Relaxed structures from a DFT study of these cases:
- solid Mg(C5H5)2; molecular crystal, 2 formula units per primitive cell, hypothetical packing copied from the Fe analogue
- gaseous Mg(C5H5)2; 2 formula units per primitive cell, hypothetical packing copied from the Fe analogue

They can include metastable forms, forms that only their symmetry keeps from distorting, and reference structures, such as a clean host or a free molecule. Many lattices were held, and may come from another functional.

The crystal (Mg(C5H5)2), relaxed in rev-vdW-DF2 with the lattice free:
{"group": "P2_1/c", "cell": {"a": 5.683, "b": 8.179, "c": 10.346, "beta": 121.04}, "sites": [["C", "4e", 0.054, 0.0773, 0.8151], ["C", "4e", 0.1551, 0.1899, 0.9376], ["C", "4e", 0.222, 0.0903, 0.7505], ["C", "4e", 0.3863, 0.2277, 0.4488], ["C", "4e", 0.4273, 0.2108, 0.8328], ["H", "4e", 0.0737, 0.2087, 0.0114], ["H", "4e", 0.1185, 0.0064, 0.222], ["H", "4e", 0.1972, 0.0197, 0.6548], ["H", "4e", 0.4127, 0.7487, 0.6891], ["H", "4e", 0.4878, 0.6358, 0.9675], ["Mg", "2b", 0.5, 0, 0]]}

A free molecule (10 C, 10 H and 1 Mg atoms), relaxed in rev-vdW-DF2:
21
pbc="F F F"
H -2.062 -2.209 0.415
H 0.174 -2.357 1.928
H -1.312 -1.734 -2.139
H 2.305 -1.973 0.309
H 1.387 -1.588 -2.204
H 1.312 1.734 2.139
H 2.062 2.209 -0.415
H -1.387 1.588 2.204
H -0.174 2.357 -1.928
H -2.305 1.973 -0.309
C -1.04 -2.084 0.061
C 0.138 -2.162 0.858
C -0.645 -1.834 -1.285
C 1.26 -1.96 0.005
C 0.776 -1.757 -1.319
C 0.645 1.834 1.285
C 1.04 2.084 -0.061
C -0.776 1.757 1.319
C -0.138 2.162 -0.858
C -1.26 1.96 -0.005
Mg 0 0 0

A free molecule (10 C, 10 H and 1 Mg atoms), relaxed in rev-vdW-DF2:
21
pbc="F F F"
H -1.649 0.453 2.526
H -1.927 -1.955 1.329
H -1.831 2.36 0.617
H -2.281 -1.537 -1.319
H -2.222 1.13 -1.758
H 1.683 -1.718 -1.877
H 1.743 0.949 -2.316
H 2.037 -2.136 0.771
H 2.133 2.18 0.059
H 2.315 0.273 1.968
C -1.794 0.281 1.461
C -1.94 -0.988 0.83
C -1.889 1.285 0.455
C -2.126 -0.768 -0.564
C -2.095 0.637 -0.796
C 1.811 -0.947 -1.119
C 1.843 0.458 -1.35
C 1.998 -1.167 0.276
C 2.048 1.106 -0.099
C 2.144 0.102 0.906
Mg 0 0 0
